Relaxed point defects in ZnGeN2 (C222)

Each is one defect in a periodic cell, named by the atoms that it adds and removes. Nearby atoms may have rearranged, and its site needn't be the most stable one. Unless it was free, the lattice is the bulk crystal's, which may come from another functional.

One N vacancy (Ge18N35Zn18, charge -1), loosely relaxed in r2SCAN:
71
Lattice="6.5661 -6.8659 0 -6.5661 -6.8659 0 0 4.5773 -9.0244" pbc="T T T"
Ge -2.157 -6.863 -8.99
Ge -4.389 -4.555 -9.011
Zn 0.038 -4.647 -9.003
Zn 0.068 -9.048 -8.931
N 3.306 -5.708 -8.089
N -3.31 -3.374 -8.027
N 3.275 -1.142 -8.035
N 5.48 -3.506 -7.864
N 1.11 -3.324 -7.878
N -1.083 -1.249 -7.885
N 1.1 1.273 -7.863
N -1.05 -5.906 -7.821
Zn -2.186 -4.597 -6.781
Zn 2.188 -4.646 -6.804
Ge 0.012 -2.285 -6.784
Zn -4.486 -2.162 -6.833
Zn -2.225 0.019 -6.817
Zn 2.22 0.012 -6.763
Ge -0.007 2.31 -6.761
Ge -0.005 -7.163 -6.723
Zn 4.314 -2.302 -6.74
N 1.067 -5.893 -5.704
N -5.477 -3.514 -5.661
N -1.097 -3.312 -5.683
N 1.108 -1.253 -5.668
N -1.112 1.26 -5.672
N -1.257 -7.939 -5.531
N -3.298 -5.696 -5.482
N 3.236 -3.47 -5.492
N -3.307 -1.128 -5.542
Zn 0.003 -4.605 -4.561
Ge -2.177 -2.265 -4.557
Zn -0.041 -9.15 -4.488
Ge 2.159 -6.858 -4.53
Ge 4.376 -4.584 -4.515
Ge -4.395 -4.541 -4.517
Ge 2.165 -2.295 -4.507
Zn 0.014 0.02 -4.528
Ge -2.237 -6.849 -4.45
N -3.263 -3.401 -3.556
N -3.345 -8.013 -3.48
N 3.277 -5.728 -3.526
N 1.109 -7.897 -3.365
N -1.076 -5.831 -3.368
N -5.466 -5.588 -3.368
N 1.085 -3.32 -3.355
N -1.099 -1.233 -3.386
N -1.129 -10.427 -3.346
Zn 2.243 -9.136 -2.264
Ge 0.005 -6.876 -2.257
Zn 4.376 -6.843 -2.25
Zn 2.214 -4.569 -2.25
Zn -2.153 -4.522 -2.299
Ge 0.009 -2.247 -2.259
Ge 0.022 -11.412 -2.247
Zn -2.224 -9.151 -2.247
Zn -4.351 -6.824 -2.229
N 1.148 -10.379 -1.2
N 1.104 -5.829 -1.153
N -1.076 -3.278 -1.159
N -1.07 -7.937 -1.14
N -3.137 -5.71 -1.097
N 5.509 -5.6 -1.114
N 1.102 -1.213 -1.121
N 3.305 -7.977 -0.991
N 3.287 -3.43 -0.953
Ge -2.15 -6.858 -0.035
Ge 2.179 -6.864 -0.003
Ge -4.377 -4.701 -0.024
Zn 0.004 -4.56 -0.012
Ge -2.163 -2.264 -0.004

One Ge vacancy (Ge17N36Zn18, charge -4), relaxed in r2SCAN:
71
Lattice="6.5661 -6.8659 0 -6.5661 -6.8659 0 0 4.5773 -9.0244" pbc="T T T"
Ge -2.181 -6.853 -9.023
Ge -4.359 -4.551 -8.964
Zn -0.073 -4.5 -9.014
N 3.259 -5.699 -8.043
N -3.333 -3.496 -7.985
N 3.281 -1.15 -8.041
N 1.09 -7.883 -7.87
N -1.108 -5.844 -7.854
N 5.462 -3.544 -7.876
N 1.053 1.218 -7.899
N 1.113 -3.306 -7.842
N -1.007 -1.138 -7.778
Zn -4.286 -2.299 -6.864
Ge 0.002 -6.866 -6.772
Zn 2.214 -4.566 -6.782
Zn -2.243 -4.527 -6.815
Zn 4.35 -2.289 -6.769
Ge -0.036 -2.221 -6.798
Zn -2.209 -0.04 -6.835
Zn 2.179 0.008 -6.773
Ge 0.009 2.267 -6.781
N -1.11 -7.897 -5.655
N 1.111 -5.823 -5.673
N -5.486 -3.542 -5.655
N -1.085 -3.325 -5.655
N -1.121 1.265 -5.669
N 1.143 -1.273 -5.62
N -3.287 -5.736 -5.477
N 3.291 -3.435 -5.484
N -3.279 -1.138 -5.515
Zn 0.007 -9.153 -4.491
Ge -2.18 -6.862 -4.483
Ge 2.192 -6.868 -4.537
Ge -4.399 -4.579 -4.513
Zn -0.009 -4.578 -4.517
Ge 4.408 -4.578 -4.515
Ge -2.181 -2.296 -4.543
Ge 2.192 -2.287 -4.489
Zn 0.006 -0.003 -4.54
N -3.277 -8.02 -3.509
N 3.291 -5.72 -3.541
N -3.288 -3.421 -3.546
N -1.115 -10.42 -3.36
N 1.141 -7.882 -3.405
N -1.077 -5.83 -3.374
N -5.489 -5.614 -3.371
N 1.105 -3.331 -3.353
N -1.104 -1.258 -3.373
Zn 2.179 -9.166 -2.256
Zn 4.349 -6.872 -2.26
Ge 0.003 -2.288 -2.253
Ge 0.009 -11.422 -2.246
Zn -2.205 -9.119 -2.191
Zn -4.285 -6.86 -2.167
Ge -0.034 -6.934 -2.229
Zn -2.24 -4.635 -2.214
Zn 2.214 -4.587 -2.248
N -1.009 -8.01 -1.247
N 1.12 -5.847 -1.185
N 5.457 -5.612 -1.152
N -1.114 -3.312 -1.175
N 1.095 -1.273 -1.154
N 1.054 -10.372 -1.127
N 3.281 -8.007 -0.983
N -3.34 -5.654 -1.046
N 3.263 -3.457 -0.982
Ge -4.363 -4.605 -0.063
Zn -6.535 -6.868 -0.003
Ge 2.146 -6.867 -0.001
Zn -0.07 -4.656 -0.017
Ge -2.182 -2.307 -0.005

One Ge vacancy (Ge17N36Zn18, charge -3, atomic moments summing to 0.7 μB), relaxed in r2SCAN:
71
Lattice="6.5661 -6.8659 0 -6.5661 -6.8659 0 0 4.5773 -9.0244" pbc="T T T"
Ge -4.378 -4.556 -8.998
Zn -0.048 -4.518 -9.009
N 3.266 -5.708 -8.036
N -3.378 -3.491 -7.972
N 3.283 -1.147 -8.044
N 1.079 -7.887 -7.862
N -1.108 -5.837 -7.86
N 5.462 -3.548 -7.875
N 1.071 1.228 -7.89
N 1.116 -3.308 -7.846
N -0.988 -1.118 -7.786
Ge -0.008 -6.862 -6.765
Zn 2.215 -4.568 -6.776
Zn -2.234 -4.523 -6.822
Zn -4.315 -2.29 -6.832
Zn 4.349 -2.29 -6.77
Ge -0.022 -2.229 -6.795
Zn -2.208 -0.041 -6.817
Zn 2.195 0.006 -6.771
Ge 0.006 2.27 -6.776
N -1.112 -7.899 -5.655
N 1.107 -5.823 -5.671
N -5.483 -3.544 -5.653
N -1.089 -3.32 -5.665
N -1.118 1.262 -5.667
N 1.14 -1.267 -5.628
N -3.28 -5.725 -5.487
N 3.29 -3.434 -5.485
N -3.281 -1.144 -5.51
Zn 0.005 -9.151 -4.493
Ge -2.18 -6.862 -4.49
Ge 2.191 -6.866 -4.535
Ge -4.395 -4.579 -4.513
Zn -0.012 -4.579 -4.518
Ge 4.405 -4.577 -4.514
Ge -2.18 -2.298 -4.537
Ge 2.189 -2.289 -4.494
Zn 0.005 -0.004 -4.536
N -3.281 -8.016 -3.514
N 3.29 -5.72 -3.541
N -3.279 -3.435 -3.534
N -1.112 -10.416 -3.361
N 1.141 -7.887 -3.401
N -1.08 -5.837 -3.366
N -5.485 -5.613 -3.369
N 1.1 -3.33 -3.358
N -1.107 -1.257 -3.374
Ge 0.005 -11.425 -2.25
Zn 2.194 -9.163 -2.259
Zn 4.348 -6.87 -2.26
Zn 2.216 -4.583 -2.256
Ge -0.006 -2.292 -2.26
Zn -2.204 -9.115 -2.204
Zn -4.313 -6.871 -2.196
Ge -0.018 -6.928 -2.233
Zn -2.227 -4.64 -2.209
N -0.987 -8.028 -1.242
N 1.124 -5.844 -1.183
N 5.457 -5.609 -1.154
N -1.112 -3.318 -1.169
N 1.083 -1.269 -1.161
N 1.076 -10.386 -1.133
N -3.379 -5.658 -1.056
N 3.284 -8.01 -0.981
N 3.267 -3.447 -0.987
Ge -2.182 -11.43 -0.002
Zn -6.549 -6.867 -0.003
Ge 2.155 -6.867 -0.003
Ge -4.381 -4.598 -0.023
Zn -0.043 -4.637 -0.024
Ge -2.181 -2.306 -0.003

One interstitial N atom (Ge18N37Zn18, charge +1, atomic moments summing to 1.5 μB), loosely relaxed in r2SCAN:
73
Lattice="6.5661 -6.8659 0 -6.5661 -6.8659 0 0 4.5773 -9.0244" pbc="T T T"
Ge -2.15 -6.855 -9.018
Zn 0.022 -4.553 -8.997
Ge 2.186 -2.282 -8.997
Zn 0.021 0.007 -8.999
Ge -2.175 2.302 -9.021
N 3.264 -5.691 -8.04
N -3.246 -3.401 -8.038
N 3.305 -1.133 -8.032
N 1.227 1.283 -7.972
N 1.12 -7.88 -7.864
N -1.082 -5.817 -7.864
N 5.488 -3.476 -7.921
N -1.069 -1.269 -7.883
N 1.123 -3.304 -7.829
Ge 0.195 2.432 -6.99
Zn -2.356 -0.144 -6.92
Ge 0.014 -6.849 -6.759
Zn -2.191 -4.559 -6.762
Zn -4.318 -2.257 -6.762
Zn 4.375 -2.278 -6.751
Zn 2.244 0.024 -6.771
Zn 2.222 -4.57 -6.74
Ge 0.012 -2.273 -6.745
N -0.951 1.123 -6.285
N -1.094 -7.881 -5.659
N -5.454 -3.532 -5.665
N 1.111 -5.818 -5.646
N -1.094 -3.296 -5.643
N 1.12 -1.222 -5.647
N -3.265 -5.701 -5.491
N 3.295 -3.422 -5.456
N -3.269 -1.109 -5.456
N -1.176 1.151 -5.012
Zn -0.002 -9.14 -4.524
Ge -2.154 -6.841 -4.508
Ge 2.159 -6.846 -4.479
Ge -4.362 -4.562 -4.509
Zn 0.007 -4.561 -4.498
Ge -2.159 -2.272 -4.487
Ge 2.179 -2.257 -4.49
Zn 0.162 -0.132 -4.273
Ge 4.224 -4.451 -4.239
N -3.267 -7.982 -3.523
N -3.277 -3.41 -3.521
N 1.096 -7.902 -3.353
N 3.179 -5.707 -3.398
N -1.082 -10.343 -3.305
N -1.087 -5.814 -3.344
N -5.418 -5.563 -3.322
N 1.105 -3.298 -3.342
N -1.111 -1.277 -3.283
Ge 0.021 -11.408 -2.233
Zn -2.188 -9.082 -2.232
Zn 2.223 -9.135 -2.249
Ge 0.015 -6.854 -2.246
Zn 4.34 -6.86 -2.22
Zn -4.302 -6.833 -2.236
Zn -2.203 -4.557 -2.249
Zn 2.14 -4.544 -2.161
Ge 0.011 -2.298 -2.205
N 5.476 -5.589 -1.164
N 1.141 -1.232 -1.159
N 1.112 -10.378 -1.138
N -1.074 -7.884 -1.138
N 1.093 -5.84 -1.107
N -1.092 -3.326 -1.109
N 3.279 -8.004 -0.961
N -3.256 -5.695 -0.964
N 3.348 -3.421 -1.015
Ge -4.287 -9.117 -0.061
Ge 2.174 -11.42 -0.011
Ge -2.139 -6.853 -0.009
Zn -6.527 -6.812 -0.047

One interstitial N atom (Ge18N37Zn18, charge +3), loosely relaxed in r2SCAN:
73
Lattice="6.5661 -6.8659 0 -6.5661 -6.8659 0 0 4.5773 -9.0244" pbc="T T T"
Zn 0.01 0.02 -9.02
N -3.269 -3.42 -8.077
N 3.305 -5.668 -8.042
N 3.279 -1.12 -8.033
N 1.142 -7.558 -7.862
N -1.104 -5.778 -7.904
N 5.448 -3.526 -7.856
N 1.096 -3.292 -7.878
N -1.103 -1.227 -7.872
N 1.102 1.284 -7.865
N -5.518 -1.849 -7.846
Zn 2.225 -4.508 -6.785
Ge 0.001 -2.258 -6.769
Zn 4.332 -2.261 -6.77
Zn -2.199 0.017 -6.767
Zn 2.202 0.016 -6.762
Ge -0.002 2.294 -6.76
Zn -2.233 -4.549 -6.744
Ge -0.224 -6.593 -6.539
Zn -4.091 -2.565 -6.526
N 1.128 -5.769 -5.657
N -1.113 -3.299 -5.665
N 1.096 -1.234 -5.662
N -1.114 1.277 -5.669
N -1.143 -7.866 -5.63
N -5.482 -3.559 -5.608
N -3.289 -5.701 -5.481
N 3.287 -3.402 -5.502
N -3.28 -1.123 -5.495
Zn -0.011 -9.136 -4.493
Ge -2.234 -6.851 -4.456
Ge 2.181 -6.851 -4.499
Ge -4.396 -4.59 -4.462
Zn -0.023 -4.52 -4.477
Ge 4.386 -4.549 -4.528
Ge -2.153 -2.257 -4.485
Ge 2.171 -2.27 -4.527
Zn -0.004 0.019 -4.529
N -3.308 -8.01 -3.506
N 3.28 -5.696 -3.546
N -3.285 -3.408 -3.517
N -1.115 -10.387 -3.365
N 1.083 -7.863 -3.378
N -1.095 -5.814 -3.37
N 1.112 -3.321 -3.375
N -5.477 -5.612 -3.336
N -1.092 -1.227 -3.349
Ge -0.019 -11.421 -2.29
Zn -2.22 -9.141 -2.254
Zn 2.235 -9.062 -2.309
Zn -4.372 -6.871 -2.263
Zn 4.324 -6.832 -2.291
Zn 2.219 -4.565 -2.264
Zn -2.163 -4.546 -2.3
Ge 0.001 -2.308 -2.292
Ge 0.006 -6.835 -2.25
N 1.078 -10.338 -1.197
N -1.115 -7.867 -1.168
N 1.106 -5.802 -1.154
N -1.103 -3.303 -1.15
N 1.115 -1.283 -1.189
N 5.467 -5.57 -1.146
N 3.286 -7.976 -0.987
N -3.273 -5.711 -1.018
N 3.287 -3.417 -0.985
Ge -4.179 -4.326 -0.267
Zn -0.249 -0.216 -0.284
Zn 0 -9.082 -0.017
Ge 4.407 -9.108 -0.016
Ge -2.143 -6.834 -0.006
Ge 2.169 -6.831 -0.001
Ge 4.359 -4.568 -0.004
Ge 2.169 -2.299 -0.009

One interstitial N atom (Ge18N37Zn18, charge -1), loosely relaxed in r2SCAN:
73
Lattice="6.5661 -6.8659 0 -6.5661 -6.8659 0 0 4.5773 -9.0244" pbc="T T T"
Ge 2.177 -2.302 -8.992
Ge 4.324 -4.565 -8.922
N -3.256 -3.444 -8.068
N 3.307 -1.125 -8.06
N 3.236 -5.74 -7.981
N 1.129 -7.929 -7.901
N -1.067 -5.84 -7.886
N 5.512 -3.539 -7.889
N -1.083 -1.258 -7.896
N 1.119 1.271 -7.913
N 1.111 -3.338 -7.84
Ge 0.042 -6.89 -6.798
Zn -2.181 -4.57 -6.794
Zn -4.311 -2.302 -6.788
Ge 0.017 -2.27 -6.772
Zn 4.447 -2.242 -6.842
Zn -2.194 -0.018 -6.773
Zn 2.245 0.047 -6.816
Ge 0.028 2.286 -6.782
Zn 2.208 -4.573 -6.7
N -1.062 -7.897 -5.687
N 1.13 -5.901 -5.689
N -5.428 -3.548 -5.677
N -1.085 -3.305 -5.674
N 1.134 -1.194 -5.727
N -1.066 1.242 -5.686
N 3.445 -3.41 -5.639
N -3.244 -5.707 -5.516
N -3.252 -1.176 -5.505
Ge 2.304 -2.257 -4.68
Zn -0.041 -4.64 -4.594
Zn 0.027 -9.157 -4.529
Ge -2.141 -6.872 -4.54
Ge 2.212 -6.887 -4.525
Ge -4.351 -4.573 -4.522
Ge 4.404 -4.581 -4.549
Ge -2.133 -2.29 -4.5
Zn 0.031 -0.003 -4.518
N 1.574 -3.644 -3.852
N -3.255 -7.997 -3.579
N 3.367 -5.792 -3.559
N -3.246 -3.437 -3.526
N -1.078 -10.416 -3.386
N 1.136 -7.916 -3.363
N -1.104 -5.892 -3.371
N -5.436 -5.601 -3.376
N -1.08 -1.226 -3.353
N 0.545 -3.71 -2.819
Ge 0.022 -11.439 -2.275
Zn -2.211 -9.158 -2.306
Zn 2.254 -9.157 -2.251
Zn -4.322 -6.871 -2.296
Ge 0.026 -6.876 -2.267
Zn -2.134 -4.571 -2.264
Zn 4.363 -6.876 -2.236
Zn 2.295 -4.657 -2.224
Ge -0.134 -2.25 -2.101
N 1.129 -10.417 -1.16
N -1.087 -7.922 -1.17
N 5.482 -5.599 -1.164
N 1.121 -1.216 -1.162
N 1.122 -5.892 -1.118
N -3.256 -5.73 -1.003
N 3.307 -3.423 -1.007
N -1.235 -3.288 -1.014
N 3.284 -8.005 -0.945
Zn 0.011 -4.562 -0.058
Ge -2.155 -11.427 -0.021
Zn 0.027 -9.153 -0.01
Zn -6.546 -6.855 -0.018
Ge -2.149 -6.875 -0.024
Ge -4.363 -4.593 -0.012
Ge 2.188 -2.28 -0.04

One interstitial N atom (Ge18N37Zn18, charge -3), loosely relaxed in r2SCAN:
73
Lattice="6.5661 -6.8659 0 -6.5661 -6.8659 0 0 4.5773 -9.0244" pbc="T T T"
Ge -2.165 -2.261 -9.002
Ge 2.168 -2.292 -9.003
Zn -0.002 -0.003 -8.966
Ge -2.204 -6.834 -8.935
N 3.244 -5.705 -8.07
N -3.286 -3.399 -8.035
N 3.219 -1.13 -7.984
N 1.12 -7.878 -7.87
N 5.462 -3.483 -7.932
N 1.097 -3.334 -7.858
N 1.125 1.285 -7.886
N -1.119 -5.75 -7.844
N -1.094 -1.263 -7.836
Ge -0.022 -6.841 -6.814
Zn -2.215 -4.532 -6.766
Zn -4.348 -2.248 -6.76
Zn -2.252 0.011 -6.792
Ge -0.012 2.332 -6.828
Zn 2.244 -4.578 -6.729
Ge 0.012 -2.294 -6.744
Zn 4.324 -2.319 -6.749
Zn 2.172 0.018 -6.73
N -1.142 1.305 -5.898
N -1.117 -7.876 -5.711
N 1.057 -5.834 -5.708
N -5.453 -3.527 -5.699
N -1.098 -3.328 -5.67
N 1.103 -1.269 -5.623
N -3.249 -5.707 -5.538
N 3.319 -3.468 -5.465
N -3.286 -1.121 -5.481
Zn -0.012 -9.131 -4.55
Ge -2.176 -6.861 -4.533
Ge 2.113 -6.853 -4.515
Ge -4.351 -4.556 -4.539
Zn 0.028 -4.57 -4.506
Ge -2.167 -2.291 -4.509
Ge 2.216 -2.329 -4.499
Zn 0.044 0.024 -4.498
Ge 4.494 -4.707 -4.392
N 2.988 -5.631 -3.559
N -3.284 -3.404 -3.557
N -3.273 -8.001 -3.542
N -1.091 -10.197 -3.363
N 1.064 -7.905 -3.361
N 5.471 -5.861 -3.381
N -1.107 -5.822 -3.361
N -5.192 -5.543 -3.314
N 1.124 -3.327 -3.335
N -1.138 -1.484 -3.295
Ge -0.123 -11.557 -2.38
Zn 2.172 -9.181 -2.274
Ge -0.007 -6.862 -2.253
Zn -2.25 -4.555 -2.27
Zn -2.211 -9.126 -2.234
Zn -4.313 -6.878 -2.25
Zn 4.322 -6.832 -2.242
Zn 2.187 -4.565 -2.188
Ge -0.007 -2.348 -2.231
N 1.056 -10.435 -1.196
N 1.104 -1.256 -1.157
N -1.109 -7.867 -1.124
N 1.07 -5.84 -1.105
N -1.104 -3.372 -1.087
N 3.254 -8.009 -0.988
N -3.265 -5.709 -0.954
N 3.28 -3.411 -0.951
N 5.461 -5.535 -0.902
Zn 0.009 -13.704 -0.018
Ge 2.137 -11.417 -0.046
Zn 0.014 -9.176 -0.036
Ge -4.383 -9.124 0
Ge 4.379 -9.144 -0.002

One interstitial N atom (Ge18N37Zn18, charge +2, atomic moments summing to 0.8 μB), loosely relaxed in r2SCAN:
73
Lattice="6.5661 -6.8659 0 -6.5661 -6.8659 0 0 4.5773 -9.0244" pbc="T T T"
Zn 0.008 0.02 -9.022
N -3.251 -3.431 -8.064
N 3.3 -5.667 -8.04
N 3.281 -1.123 -8.033
N 1.118 -7.517 -7.855
N -1.113 -5.784 -7.896
N 5.437 -3.538 -7.867
N 1.094 -3.291 -7.879
N -5.519 -1.844 -7.871
N -1.105 -1.224 -7.87
N 1.105 1.283 -7.868
Zn 2.221 -4.512 -6.778
Ge 0.001 -2.258 -6.769
Zn 4.342 -2.26 -6.772
Zn -2.205 0.026 -6.766
Zn 2.207 0.016 -6.763
Ge 0.001 2.301 -6.77
Zn -2.223 -4.558 -6.744
Ge -0.156 -6.636 -6.595
Zn -4.115 -2.538 -6.559
N -1.113 -3.291 -5.664
N 1.099 -1.233 -5.661
N -1.106 1.285 -5.669
N -1.122 -7.865 -5.645
N 1.125 -5.76 -5.64
N -5.475 -3.562 -5.611
N -3.285 -5.707 -5.483
N 3.291 -3.401 -5.501
N -3.284 -1.122 -5.498
Zn -0.003 -9.135 -4.496
Ge -2.216 -6.854 -4.471
Ge 2.181 -6.838 -4.503
Ge -4.386 -4.59 -4.469
Zn -0.021 -4.526 -4.479
Ge 4.387 -4.55 -4.523
Ge -2.161 -2.261 -4.489
Ge 2.177 -2.267 -4.524
Zn -0.004 0.02 -4.523
N -3.298 -8.004 -3.51
N 3.283 -5.692 -3.54
N -3.283 -3.409 -3.52
N -1.111 -10.386 -3.363
N 1.087 -7.858 -3.376
N -1.099 -5.819 -3.368
N 1.112 -3.314 -3.379
N -1.094 -1.229 -3.353
N -5.472 -5.606 -3.337
Ge -0.014 -11.419 -2.281
Zn -2.217 -9.137 -2.252
Zn 2.226 -9.077 -2.306
Zn -4.362 -6.865 -2.258
Ge 0.001 -6.834 -2.252
Zn 4.322 -6.834 -2.29
Zn -2.179 -4.556 -2.289
Zn 2.217 -4.56 -2.264
Ge 0.001 -2.31 -2.291
N 1.078 -10.34 -1.195
N -1.115 -7.865 -1.162
N 1.107 -5.805 -1.154
N -1.103 -3.307 -1.156
N 1.114 -1.281 -1.193
N 5.462 -5.573 -1.147
N 3.284 -7.977 -0.989
N -3.29 -5.704 -0.996
N 3.284 -3.412 -0.985
Zn -0.244 -0.212 -0.275
Ge -4.24 -4.367 -0.197
Zn -0.008 -9.091 -0.014
Ge -2.156 -6.83 -0.002
Ge 2.173 -6.835 -0.002
Ge 4.36 -4.563 0
Ge -2.173 -2.26 -0.021
Ge 2.173 -2.287 -0.004

One interstitial Ge atom (Ge19N36Zn18, charge +4), loosely relaxed in r2SCAN:
73
Lattice="6.5661 -6.8659 0 -6.5661 -6.8659 0 0 4.5773 -9.0244" pbc="T T T"
Zn -0.547 0.098 -9.009
Zn 1.74 -0.106 -8.799
N 3.33 -5.71 -8.1
N -3.235 -3.42 -8.093
N 3.284 -1.156 -8.138
N 1.134 -7.881 -7.928
N -1.092 -5.828 -7.946
N 5.477 -3.498 -7.928
N 1.127 -3.34 -7.948
N -1.099 -1.289 -7.877
N 1.132 1.392 -7.875
Ge 0.028 -6.859 -6.83
Zn -2.175 -4.568 -6.826
Zn 2.255 -4.6 -6.814
Ge 0.047 -2.31 -6.813
Zn 4.378 -2.264 -6.789
Zn -4.325 -2.248 -6.81
Zn -2.228 0.026 -6.772
Ge -0.02 2.374 -6.766
Zn 2.256 0.045 -6.495
N -1.088 -7.871 -5.72
N 1.123 -5.818 -5.718
N -5.437 -3.492 -5.711
N -1.062 -3.316 -5.721
N 1.125 -1.29 -5.677
N -1.087 1.273 -5.7
N -3.202 -5.65 -5.497
N 3.31 -3.433 -5.55
N -3.249 -1.109 -5.516
Zn 0.016 -9.127 -4.566
Ge 2.157 -6.881 -4.58
Zn -0.015 -4.591 -4.608
Ge -4.364 -4.519 -4.558
Ge 4.453 -4.525 -4.574
Ge -2.138 -2.281 -4.575
Ge 2.252 -2.28 -4.564
Zn 0.03 0.029 -4.554
Ge -2.125 -6.842 -4.547
N -3.253 -7.991 -3.57
N -3.25 -3.397 -3.594
N 3.274 -5.658 -3.547
N -1.079 -10.385 -3.391
N 1.12 -7.885 -3.399
N -1.068 -5.8 -3.399
N -5.431 -5.58 -3.438
N 1.187 -3.385 -3.352
N -1.032 -1.259 -3.444
Zn -2.236 -4.562 -2.352
Ge 2.262 -4.589 -2.406
Ge 0.055 -11.425 -2.323
Zn 2.224 -9.18 -2.345
Zn -2.153 -9.106 -2.329
Ge -0.01 -6.876 -2.343
Zn 4.437 -6.89 -2.34
Zn -4.31 -6.801 -2.339
Ge 0.029 -2.25 -2.306
N 1.256 -5.818 -1.321
N -1.125 -3.254 -1.263
N 1.138 -10.401 -1.206
N -1.062 -7.882 -1.187
N 5.503 -5.618 -1.246
N 1.122 -1.193 -1.242
N 3.355 -8.049 -1.116
N 3.193 -3.532 -1.072
N -3.239 -5.699 -1.033
Ge -2.059 -11.482 -0.068
Zn 0.025 -9.179 -0.074
Ge -4.397 -8.99 -0.06
Ge 2.273 -7.056 -0.077
Ge -2.161 -6.861 -0.064
Ge -4.36 -4.563 -0.056
Zn -6.536 -6.83 -0.042
Ge -2.155 -2.254 -0.044

One interstitial Ge atom (Ge19N36Zn18, charge +2), loosely relaxed in r2SCAN:
73
Lattice="6.5661 -6.8659 0 -6.5661 -6.8659 0 0 4.5773 -9.0244" pbc="T T T"
Ge -2.17 -6.818 -8.977
Ge -4.38 -0.006 -9.017
Zn 0.025 -0.022 -8.976
Ge -2.172 2.263 -8.996
Ge 2.082 -2.33 -8.895
N 3.288 -1.157 -8.051
N 3.281 -5.732 -8.019
N -3.256 -3.42 -8.038
N 1.101 -7.898 -7.879
N -1.083 -5.825 -7.854
N 5.462 -3.488 -7.922
N -1.083 -1.264 -7.853
N 1.133 1.286 -7.884
N 1.042 -3.374 -7.799
Ge 0.042 2.397 -6.853
Ge 0.01 -6.875 -6.764
Zn -2.21 -4.583 -6.784
Zn 2.215 -4.608 -6.752
Zn -4.316 -2.25 -6.796
Zn 4.362 -2.274 -6.771
Zn -2.199 0 -6.787
Zn 2.292 0.024 -6.838
Ge -0.04 -2.315 -6.736
N -1.078 1.341 -5.777
N -1.1 -7.897 -5.665
N 1.113 -5.851 -5.655
N -5.428 -3.498 -5.684
N 1.156 -1.3 -5.711
N -1.106 -3.364 -5.645
N -3.271 -5.723 -5.502
N 3.276 -3.421 -5.511
N -3.233 -1.134 -5.476
Zn 0.51 0.324 -5.002
Ge 4.425 -4.494 -4.561
Zn 0.026 -9.126 -4.529
Ge -2.16 -6.866 -4.509
Ge 2.162 -6.897 -4.529
Zn 0.011 -4.607 -4.506
Ge -4.326 -4.516 -4.541
Ge -2.216 -2.382 -4.539
Ge 2.193 -2.291 -4.494
N 3.294 -5.722 -3.562
N -3.274 -8.009 -3.531
N -3.283 -3.442 -3.495
N -1.078 -10.37 -3.375
N -1.091 -5.835 -3.351
N -5.345 -5.549 -3.367
N 1.114 -3.344 -3.362
Ge -1.135 0.209 -3.393
N 1.123 -7.899 -3.343
N -1.215 -1.552 -3.225
Ge 0.03 -11.397 -2.279
Zn -2.194 -9.13 -2.254
Zn -4.312 -6.865 -2.255
Zn 2.206 -9.173 -2.245
Ge 0.01 -6.866 -2.25
Zn -2.209 -4.598 -2.237
Zn 2.194 -4.525 -2.223
Ge 0.039 -2.402 -2.169
Zn 3.779 -6.559 -1.791
N 1.113 -1.255 -1.167
N 1.102 -10.419 -1.137
N -1.084 -7.894 -1.144
N 1.142 -5.852 -1.131
N 5.442 -5.589 -1.145
N -1.097 -3.385 -1.082
N -3.276 -5.727 -0.969
N 3.308 -3.416 -0.98
N 3.171 -8.079 -0.864
Zn -0.006 -9.166 -0.006
Ge -4.356 -9.122 -0.005
Ge -2.154 -6.858 -0.001
Zn -6.547 -6.845 -0.027

One interstitial Ge atom (Ge19N36Zn18, charge +3, atomic moments summing to 0.7 μB), loosely relaxed in r2SCAN:
73
Lattice="6.5661 -6.8659 0 -6.5661 -6.8659 0 0 4.5773 -9.0244" pbc="T T T"
Zn -0.52 0.087 -9.018
Zn 1.749 -0.109 -8.817
N 3.331 -5.711 -8.095
N -3.238 -3.409 -8.089
N 3.293 -1.157 -8.135
N 1.135 -7.88 -7.926
N -1.084 -5.824 -7.938
N 5.478 -3.496 -7.924
N 1.121 -3.362 -7.927
N -1.107 -1.29 -7.875
N 1.142 1.395 -7.872
Ge 0.03 -6.856 -6.826
Zn -2.177 -4.563 -6.831
Zn 2.257 -4.604 -6.803
Ge 0.044 -2.309 -6.813
Zn 4.376 -2.262 -6.79
Zn -4.325 -2.248 -6.81
Zn -2.222 0.024 -6.772
Ge -0.013 2.37 -6.77
Zn 2.257 0.049 -6.519
N -1.087 -7.87 -5.719
N 1.126 -5.824 -5.71
N -5.44 -3.488 -5.708
N -1.065 -3.317 -5.718
N 1.122 -1.278 -5.686
N -1.083 1.274 -5.704
N -3.206 -5.648 -5.502
N 3.313 -3.429 -5.547
N -3.248 -1.116 -5.521
Zn 0.014 -9.126 -4.566
Ge 2.163 -6.886 -4.576
Ge -2.128 -6.838 -4.551
Zn -0.009 -4.588 -4.602
Ge -4.365 -4.518 -4.561
Ge 4.453 -4.532 -4.574
Ge -2.138 -2.281 -4.574
Ge 2.243 -2.272 -4.571
Zn 0.029 0.029 -4.556
N -3.253 -7.989 -3.576
N 3.283 -5.668 -3.556
N -3.251 -3.398 -3.591
N -1.078 -10.386 -3.393
N 1.119 -7.895 -3.401
N -1.07 -5.805 -3.401
N -5.43 -5.579 -3.44
N 1.173 -3.365 -3.371
N -1.042 -1.251 -3.441
Zn -2.23 -4.562 -2.351
Ge 2.249 -4.587 -2.415
Ge 0.054 -11.426 -2.323
Zn 2.228 -9.176 -2.339
Zn -2.164 -9.114 -2.33
Ge -0.01 -6.882 -2.341
Zn 4.429 -6.884 -2.332
Zn -4.31 -6.802 -2.341
Ge 0.025 -2.247 -2.307
N 1.249 -5.839 -1.319
N -1.127 -3.254 -1.261
N 1.138 -10.402 -1.206
N -1.072 -7.89 -1.19
N 5.509 -5.618 -1.244
N 1.119 -1.186 -1.244
N 3.355 -8.048 -1.105
N 3.206 -3.523 -1.066
N -3.24 -5.698 -1.034
Ge -2.057 -11.475 -0.066
Zn 0.023 -9.176 -0.073
Ge -4.394 -8.988 -0.06
Ge 2.256 -7.059 -0.066
Ge -2.16 -6.86 -0.063
Ge -4.359 -4.561 -0.054
Zn -6.537 -6.83 -0.041
Ge -2.151 -2.256 -0.041
